Relaxed structures: amorphous Ga30Zn29Sn24Si17 oxide

A learned potential made each cell by melting and quenching, and DFT then relaxed it at 0 K.

A cell of the glass, with its volume free (Ga12O61Si7Sn9Zn11), relaxed in r2SCAN+rVV10:
100
Lattice="10.7925 0 0 0 10.7925 0 0 0 10.7925" pbc="T T T"
O 3.463 2.59 0.431
Zn 1.366 2.36 0.578
Ga 8.372 5.95 0.806
O 0.217 8.958 0.759
Ga 5.84 9.734 0.858
O 8.387 0.327 0.979
O 6.592 6.394 1.013
O 4.631 8.383 0.957
Ga 2.79 8.701 1.105
O 5.041 0.565 1.201
O 6.114 3.368 1.18
Sn 9.056 9.186 1.302
O 3.832 5.011 1.658
O 2.283 6.996 1.744
Zn 0.396 7.22 1.841
O 9.286 7.186 1.825
Sn 7.873 2.862 1.872
O 0.996 3.314 2.133
O 8.659 4.645 2.11
O 7.053 9.01 2.051
Ga 4.797 3.614 2.394
O 2.452 9.978 2.362
Ga 6.161 7.35 2.563
Si 3.277 6.106 2.762
Zn 3.771 0.425 2.899
O 9.557 2.142 2.95
O 9.753 10.037 3.073
O 6.993 1.623 3.206
O 3.889 2.249 3.228
Si 0.336 2.525 3.335
O 4.514 7.013 3.296
Ga 0.888 9.975 3.486
O 0.632 8.11 3.578
O 1.049 1.099 3.685
Sn 8.504 0.567 3.827
Zn 8.725 5.494 3.837
O 2.506 5.395 3.965
O 7.318 6.929 3.956
O 5.501 3.998 4.162
O 10.521 5.859 4.521
O 0.321 3.294 4.803
Ga 4.725 2.328 4.891
Si 0.014 7.42 4.907
O 4.426 0.31 4.956
O 7.355 10.078 4.966
Ga 1.273 4.932 5.187
O 8.234 4.33 5.317
O 1.389 10.001 5.311
Zn 1.924 1.016 5.516
Sn 7.562 8.135 5.542
O 9.514 8.161 5.474
O 8.951 1.286 5.679
O 3.097 2.543 5.868
Sn 6.389 4.639 5.89
O 1.157 7.236 6.036
Zn 9.537 3.164 6.096
O 5.138 8.701 6.096
O 5.934 2.613 6.354
Si 4.619 10.258 6.352
O 4.596 5.239 6.615
O 6.863 6.591 6.593
Ga 1.786 8.83 6.699
Sn 7.619 0.275 6.796
O 1.597 4.443 6.965
O 3.189 10.217 7.182
O 5.696 0.234 7.304
Si 2.487 3.122 7.273
Sn 4.945 7.039 7.271
O 7.825 9.125 7.384
O 1.516 1.777 7.639
O 3.049 7.616 7.758
O 9.733 3.656 8.03
Ga 5.411 2.877 8.139
O 0.748 9.539 8.131
O 6.7 4.198 8.245
O 8.455 1.11 8.373
O 3.634 3.238 8.426
Sn 2.004 0.082 8.888
Zn 0.005 2.339 8.965
O 5.835 7.46 9.017
Zn 0.076 5.13 9.072
Ga 7.297 8.57 9.058
Ga 8.256 4.022 9.152
O 0.883 6.843 9.21
Si 2.447 7.261 9.248
Zn 10.691 8.55 9.631
O 5.73 1.884 9.739
O 3.662 0.327 9.833
O 3.441 6.112 9.843
O 1.153 3.794 9.933
O 8.993 5.512 9.935
O 6.527 10.041 9.954
Sn 7.585 0.977 10.101
O 8.777 8.488 10.126
O 2.495 8.685 10.064
O 0.718 0.974 10.154
Zn 2.957 4.343 10.466
O 8.407 2.764 10.602
Si 4.436 1.422 10.713
Zn 5.084 6.692 10.693

A cell of the glass, with its volume free (Ga12O62Si6Sn10Zn12), relaxed in r2SCAN+rVV10:
102
Lattice="10.831 0 0 0 10.831 0 0 0 10.831" pbc="T T T"
Zn 6.307 4.074 0.05
O 8.107 4.904 0.198
O 9.113 2.008 0.371
O 2.982 3.285 0.444
Sn 0.119 6.006 0.65
O 6.241 0.338 0.838
Sn 0.028 1.084 0.807
O 7.383 7.43 0.884
O 0.911 7.813 0.915
O 1.302 10.277 1.135
O 4.444 8.275 1.341
Zn 4.549 1.708 1.409
O 0.311 4.19 1.456
O 2.561 5.679 1.602
Zn 7.78 1.331 1.657
O 5.954 3.168 1.693
O 1.441 1.881 2.095
Ga 2.098 3.713 2.147
O 9.608 6.189 2.216
Zn 5.361 9.803 2.15
O 9.637 0.483 2.358
Ga 0.785 8.876 2.526
O 4.025 0.273 2.641
Sn 3.718 7.015 2.657
Sn 8.31 7.702 2.69
O 5.141 5.629 2.832
Si 5.202 4.029 2.914
O 3.781 3.279 3.006
O 9.902 8.744 3.138
O 6.942 9.174 3.077
Ga 2.413 0.735 3.209
Zn 10.319 4.622 3.203
O 2.095 7.951 3.525
O 7.489 1.56 3.625
O 0.962 10.455 3.729
Si 10.327 0.399 3.818
O 1.321 4.018 3.994
O 6.231 3.814 4.235
O 10.624 1.903 4.337
O 7.436 6.912 4.329
Zn 7.511 10.574 4.299
O 4.439 7.952 4.362
Si 6.609 2.285 4.79
O 2.345 1.64 4.919
Si 1.097 2.697 4.896
O 9.45 4.569 4.861
O 5.347 1.321 5.003
Ga 6.161 8.108 5.046
O 9.399 10.568 4.985
Zn 7.586 5.163 5.077
Ga 2.795 8.524 5.237
O 6.639 9.764 5.728
O 1.054 8.831 6.118
O 7.41 2.616 6.163
Ga 10.245 9.564 6.247
O 3.324 10.166 6.153
Sn 3.975 1.238 6.408
O 0.602 3.06 6.447
O 4.003 3.208 6.383
Sn 10.093 4.718 6.721
O 3.098 7.64 6.861
O 6.132 7.554 6.882
O 8.188 5.438 6.99
O 2.202 5.127 7.092
O 0.229 0.1 7.345
Si 3.598 4.367 7.389
O 10.659 6.516 7.359
O 4.87 5.387 7.512
Zn 6.811 9.262 7.53
Ga 1.936 10.078 7.458
O 9.082 8.997 7.572
Ga 7.139 1.969 7.847
Ga 4.614 7.327 7.888
O 5.575 0.933 7.978
O 2.613 1.069 7.982
Zn 8.802 7.106 7.979
Sn 0.004 1.911 8.071
Zn 6.649 5.077 8.136
Sn 1.68 6.812 8.109
O 8.86 1.231 8.235
O 10.018 3.7 8.468
O 1.502 8.82 8.841
O 3.432 3.702 8.897
Ga 9.032 10.331 8.946
O 6.97 3.343 9.095
O 7.223 6.703 9.227
O 4.968 8.845 9.222
O 3.385 6.784 9.27
O 7.291 9.983 9.255
Ga 2.803 2.096 9.694
Sn 5.499 10.701 9.807
O 0.913 1.822 9.877
O 1.246 5.591 9.85
Zn 8.859 3.442 10
O 9.608 6.881 10.188
O 10.212 10.289 10.301
O 3.946 0.904 10.488
Sn 3.2 5.14 10.47
Ga 0.888 9.193 10.517
Si 8.08 6.467 10.598
O 5.129 5.543 10.734
Zn 5.406 7.5 10.678

A cell of the glass, with its volume free (Ga12O61Si7Sn9Zn11), relaxed in r2SCAN+rVV10:
100
Lattice="10.7081 0 0 0 10.7081 0 0 0 10.7081" pbc="T T T"
Ga 5.282 9.762 0.027
Ga 8.307 2.577 0.135
O 10.211 3.348 0.132
O 3.543 6.515 0.24
Ga 5.148 2.095 0.439
O 6.139 6.458 0.555
O 9.039 0.977 0.705
Zn 1.658 7.423 0.823
O 6.976 9.853 0.789
O 1.244 1.055 1.206
O 1.944 4.217 1.178
O 6.788 2.461 1.307
O 9.464 6.279 1.305
Si 4.779 7.003 1.285
O 4.589 8.619 1.295
Zn 2.704 10.382 1.443
Zn 7.616 5.619 1.557
Sn 10.357 10.57 1.681
O 4.045 1.446 1.891
Sn 0.921 2.827 2.085
O 0.978 9.162 2.122
Si 7.302 9.72 2.414
Ga 10.593 5.881 2.746
O 4.498 6.3 2.707
O 1.542 6.716 2.709
O 8.886 9.672 2.67
O 10.463 4.107 2.987
Ga 6.825 2.092 3.084
O 6.66 8.403 3.103
O 6.487 0.244 3.168
Si 3.927 2.164 3.342
O 5.181 3.266 3.311
O 3.228 9.842 3.295
O 10.518 1.338 3.363
O 7.204 5.373 3.393
O 2.447 2.775 3.611
Ga 5.429 5.103 3.741
Sn 1.927 8.421 3.739
Zn 7.817 7.159 3.84
O 9.694 6.846 4.145
Zn 4.962 9.917 4.081
O 8.17 2.376 4.213
O 4.4 1.248 4.622
Si 9.639 1.901 4.629
O 0.541 8.717 5.235
O 10.512 3.05 5.417
Zn 1.762 3.2 5.421
O 4.934 5.608 5.448
O 2.978 7.934 5.36
Si 10.257 7.479 5.557
O 5.558 8.911 5.625
O 6.183 3.474 5.742
O 9.497 0.765 5.895
Ga 4.631 7.348 5.946
Ga 5.296 1.886 6.081
O 2.328 4.754 6.402
O 7.983 5.566 6.427
O 0.137 6.197 6.393
O 8.981 7.977 6.425
O 1.911 1.63 6.577
Zn 9.857 4.42 6.565
O 6.54 0.698 6.661
Si 7.085 4.234 6.829
Zn 2.428 9.103 6.792
Ga 0.335 0.808 6.941
O 8.302 3.252 7.241
Sn 4.142 4.708 7.26
O 4.016 10.341 7.315
O 4.276 2.619 7.437
Si 8.115 6.964 7.398
O 6.651 7.557 7.471
Sn 6.054 9.526 7.505
O 4.016 6.743 7.613
Sn 8.151 1.293 7.763
O 6.061 4.699 8.026
Sn 1.42 5.884 7.995
O 1.342 10.34 8.001
O 1.685 7.871 8.181
Sn 3.107 1.125 8.257
O 7.885 10.054 8.345
O 10.095 1.483 8.416
O 0.014 4.384 8.421
O 8.846 6.556 8.767
O 2.885 4.808 8.892
O 5.256 8.818 9.208
Ga 0.421 2.729 9.344
Zn 3.614 7.769 9.271
O 7.301 1.907 9.442
Ga 0.926 9.161 9.415
O 2.126 2.196 9.547
Zn 6.199 4.988 9.938
O 0.802 6.353 10.046
O 4.575 0.683 10.091
Sn 9.764 5.406 10.187
Zn 8.43 10.193 10.186
O 2.428 9.069 10.505
O 10.217 9.469 10.498
O 4.792 3.799 10.615
O 7.966 4.491 10.592
Ga 3.162 4.63 10.694

A cell of the glass, with its volume free (Ga12O62Si7Sn9Zn12), relaxed in r2SCAN+rVV10:
102
Lattice="10.6234 0 0 0 10.6234 0 0 0 10.6234" pbc="T T T"
O 1.408 8.974 0.02
O 3.569 4.219 0.236
O 9.76 7.256 0.249
Ga 2.196 0.133 0.417
O 3.087 1.771 0.385
O 3.764 7.517 0.354
O 6.074 3.275 0.616
Zn 5.624 7.963 0.643
Sn 10.136 9.215 0.825
O 1.655 6.117 0.984
O 0.41 0.432 1.189
O 7.741 0.759 1.222
Si 8.366 6.887 1.289
O 0.923 3.161 1.624
Ga 2.745 3.162 1.587
Ga 0.264 4.962 1.673
Ga 2.222 7.862 1.702
O 8.41 8.535 1.689
O 3.1 9.906 1.818
Ga 6.664 2.088 1.889
O 5.661 9.394 1.953
O 6.836 6.696 2.068
O 4.956 1.295 2.315
O 9.265 5.883 2.296
O 0.556 8.507 2.41
Si 4.51 10.379 2.509
Sn 10.444 1.739 2.595
Zn 7.422 9.919 2.588
O 9.125 3.145 2.783
O 3.189 3.659 3.265
O 4.834 5.598 3.304
O 2.909 7.369 3.334
O 9.348 0.144 3.446
O 0.951 5.438 3.426
Si 6.205 6.41 3.524
O 6.704 2.844 3.595
Zn 5.033 3.594 3.656
O 1.063 1.563 4.103
Ga 10.013 6.154 4.147
O 4.333 10.14 4.134
Sn 2.875 5.519 4.207
Zn 0.026 9.1 4.173
O 5.943 7.804 4.313
Ga 8.286 3.462 4.468
O 7.165 5.495 4.509
O 9.304 7.739 4.724
Zn 3.189 8.612 4.736
O 7.168 10.265 4.681
Si 8.63 0.393 4.923
O 1.667 9.784 5.099
O 9.776 4.511 5.192
Si 1.619 0.773 5.377
O 8.569 1.888 5.442
Ga 4.874 0.553 5.563
O 4.531 4.396 5.577
O 3.135 1.385 5.725
O 2.005 4.168 5.758
O 3.35 6.896 5.82
Sn 6.723 8.609 5.893
O 9.511 10.134 5.931
O 0.576 6.338 6.029
Ga 6.151 5.108 6.084
Si 0.521 4.723 6.216
O 5.478 2.046 6.389
Ga 3.567 3.122 6.513
O 7.476 3.939 6.501
Zn 9.872 7.666 6.67
O 5.306 9.771 6.684
O 0.835 1.084 6.777
O 5.767 6.762 6.918
Si 4.122 6.817 7.251
O 8.034 8.482 7.297
Zn 8.815 4.721 7.646
O 0.092 4.166 7.675
O 0.347 8.999 7.722
Sn 6.91 2.367 7.789
Sn 9.867 0.075 7.858
O 7.997 0.73 8.103
O 3.768 8.208 8.05
O 3.216 2.788 8.286
O 3.804 5.619 8.277
O 9.153 6.522 8.289
Zn 1.883 1.485 8.386
O 5.763 3.856 8.628
Zn 4.951 9.919 8.641
Sn 1.968 8.691 8.736
O 1.477 6.722 8.948
O 8.289 3.373 9.036
Ga 7.959 7.933 9.114
O 2.882 10.467 9.149
O 5.667 1.116 9.218
O 0.164 1.234 9.259
Zn 10.154 2.992 9.498
Ga 10.452 6.149 9.56
O 6.385 8.906 9.676
O 9.086 9.529 9.673
Sn 4.581 2.728 9.848
Zn 7.358 0.113 10.036
Zn 7.06 4.541 10.101
Sn 2.987 5.919 10.09
O 7.495 6.464 10.446
O 10.322 4.601 10.491

A cell of the glass, with its volume free (Ga12O63Si7Sn10Zn11), relaxed in r2SCAN+rVV10:
103
Lattice="10.8234 0 0 0 10.8234 0 0 0 10.8234" pbc="T T T"
O 10.585 3.787 0.118
O 5.41 4.598 0.142
Ga 7.107 4.079 0.641
Si 10.093 5.259 0.576
O 1.252 9.066 0.747
Zn 4.774 2.688 0.792
O 8.399 5.417 0.757
O 6.751 10.7 1.017
O 3.398 6.304 1.326
Ga 2.229 10.61 1.252
Zn 3.925 8.148 1.381
Sn 7.267 8.803 1.461
O 9.167 1.552 1.58
O 6.543 2.786 1.812
O 3.444 3.332 1.888
O 3.774 9.957 1.932
O 10.767 5.813 1.974
Zn 0.257 7.999 2.064
O 1.542 1.2 2.168
O 5.722 7.914 2.154
O 8.902 7.977 2.509
Sn 7.323 1.143 2.625
Ga 3.887 5.029 2.556
O 5.637 5.255 3.019
Sn 10.568 1.165 3.121
O 10.186 10.023 3.069
Ga 2.339 2.727 3.239
O 7.541 9.97 3.203
O 0.452 3.043 3.458
Ga 10.565 4.751 3.495
O 1.398 8.351 3.554
Si 8.92 9.205 3.643
Zn 4.731 10.125 3.574
O 2.392 4.724 3.665
O 5.631 1.004 3.757
O 8.793 4.253 3.802
Zn 5.621 7.162 3.948
O 8.787 1.407 4.146
Ga 6.996 4.801 4.134
O 0.985 0.273 4.637
O 3.322 1.964 4.662
O 3.8 6.851 4.72
Si 1.274 9.422 4.735
O 5.356 8.908 4.925
O 6.742 3.191 5.015
O 0.233 5.609 5.142
O 6.922 6.339 5.147
O 8.699 8.926 5.19
O 2.847 9.717 5.3
Sn 2.335 5.71 5.386
Sn 8.757 2.899 5.529
Sn 5.347 1.838 5.646
Ga 2.471 0.76 5.802
Ga 3.843 8.249 5.97
O 0.483 8.887 5.998
Zn 6.829 9.302 6.034
O 10.667 2.496 6.121
O 6.639 0.418 6.281
O 3.05 4.184 6.364
O 8.892 4.691 6.453
Si 10.169 5.643 6.572
O 2.292 7.1 6.82
Ga 9.725 8.966 6.846
O 4.015 0.871 6.923
Zn 7.503 6.328 6.897
O 9.482 7.042 6.992
O 9.827 0.23 7.246
O 8.09 2.387 7.338
O 5.29 3.188 7.339
Si 0.022 1.502 7.388
O 1.558 0.905 7.461
O 4.764 8.289 7.549
Ga 7.95 0.537 7.56
Si 3.903 4.005 7.711
O 0.427 5.294 7.743
O 8.024 9.308 7.674
Zn 7.047 3.676 8.356
O 4.388 5.378 8.391
Sn 1.199 7.071 8.531
O 2.876 3.153 8.736
O 7.337 5.68 8.665
O 10.731 8.642 8.726
Sn 3.396 1.142 8.846
O 10.656 2.322 8.809
O 2.469 8.69 8.995
Si 4.13 8.725 8.958
Zn 1.013 3.949 9.254
O 4.572 10.24 9.301
O 7.879 0.575 9.427
Zn 8.845 9.599 9.527
O 2.017 5.733 9.795
Ga 0.925 9.805 9.85
Ga 8.324 6.52 9.908
O 4.9 1.857 9.969
Zn 6.091 0.38 10.125
O 7.897 3.163 10.078
O 2.143 0.415 10.244
O 10.195 6.377 10.189
O 4.602 7.752 10.198
Sn 4.001 5.816 10.274
O 10.209 10.774 10.325
Sn 9.385 1.823 10.362
O 7.867 8.211 10.482

A cell of the glass, with its volume free (Ga12O62Si6Sn10Zn12), relaxed in r2SCAN+rVV10:
102
Lattice="10.8099 0 0 0 10.8099 0 0 0 10.8099" pbc="T T T"
O 4.54 5.426 0.143
O 4.998 8.434 0.117
O 9.761 2.805 0.279
O 6.663 3.098 0.636
Zn 0.625 3.838 0.556
O 7.746 5.649 0.695
O 2.113 8.876 0.679
Zn 8.935 7.105 0.929
O 7.029 0.005 1.187
O 10.399 8.338 1.152
Ga 2.366 1.193 1.263
Sn 5.56 1.499 1.332
O 3.82 2.672 1.307
Sn 8.614 3.992 1.385
Zn 6.007 5.026 1.367
O 7.496 8.32 1.54
O 10.399 5.131 1.651
Zn 5.511 7.708 1.809
O 1.292 2.614 1.901
O 3.853 0.205 2.043
O 0.925 0.131 2.08
Sn 1.07 8.888 2.416
Si 7.272 9.698 2.351
O 2.087 5.163 2.671
O 9.144 2.378 2.815
O 7.346 4.259 2.916
O 5.342 6.189 2.906
Si 0.542 5.462 2.996
Zn 2.898 3.5 3.223
O 3.064 8.334 3.203
O 5.869 9.329 3.156
O 6.152 1.415 3.334
Sn 0.125 1.593 3.258
O 0.368 7.075 3.324
O 8.446 10.134 3.374
Ga 7.512 2.634 3.67
Sn 4.1 9.972 3.771
O 4.649 3.825 4.034
O 10.733 4.499 4.136
Si 5.319 5.274 4.232
O 1.797 1.941 4.315
O 0.758 9.509 4.294
Ga 3.195 7.389 4.838
O 9.759 0.901 4.927
O 3.993 0.718 5.042
Si 8.617 10.474 4.958
O 6.713 5.323 5.144
Sn 0.086 7.929 5.285
Ga 5.714 1.314 5.357
O 6.883 2.752 5.446
O 4.361 6.051 5.363
O 9.447 6.515 5.424
O 7.202 0.124 5.62
O 1.712 6.76 5.631
O 3.95 8.946 5.602
O 9.099 9.095 5.7
Ga 2.34 1.182 5.896
Ga 10.198 4.777 5.868
O 6.445 8.087 6.018
Si 7.112 4.185 6.229
O 0.454 3.181 6.318
Ga 8.066 7.423 6.298
O 8.658 4.039 6.55
Ga 10.417 1.542 6.681
O 1.023 0.297 6.868
Ga 4.548 5.511 7.2
O 5.566 1.154 7.259
O 0.231 8.101 7.281
Sn 5.192 8.868 7.325
O 9.128 0.441 7.429
O 2.837 2.118 7.462
O 6.062 4.415 7.466
O 2.825 5.024 7.543
Zn 1.651 6.734 7.621
Zn 10.068 9.617 7.722
Ga 7.305 0.544 7.751
O 10.783 5.29 7.792
O 8.348 6.731 7.95
Sn 1.499 3.64 8.025
O 4.677 7.099 8.124
O 3.856 9.985 8.42
O 6.781 9.687 8.456
O 0.062 2.199 8.628
Sn 4.172 1.199 8.744
Si 9.426 5.81 8.707
O 7.609 1.955 8.943
Zn 1.084 0.471 8.977
O 8.679 4.454 9.234
Ga 9.229 2.671 9.348
O 4.61 3.065 9.335
Zn 6.515 3.526 9.369
O 2.119 7.17 9.414
O 10.756 9.863 9.512
O 10.046 6.689 9.94
O 1.909 3.926 9.995
Zn 3.963 7.005 10
O 2.526 0.829 10.206
Sn 0.636 8.169 10.237
O 5.15 0.517 10.396
Zn 6.43 9.714 10.368
Zn 3.592 9.79 10.611
Ga 3.644 3.887 10.665
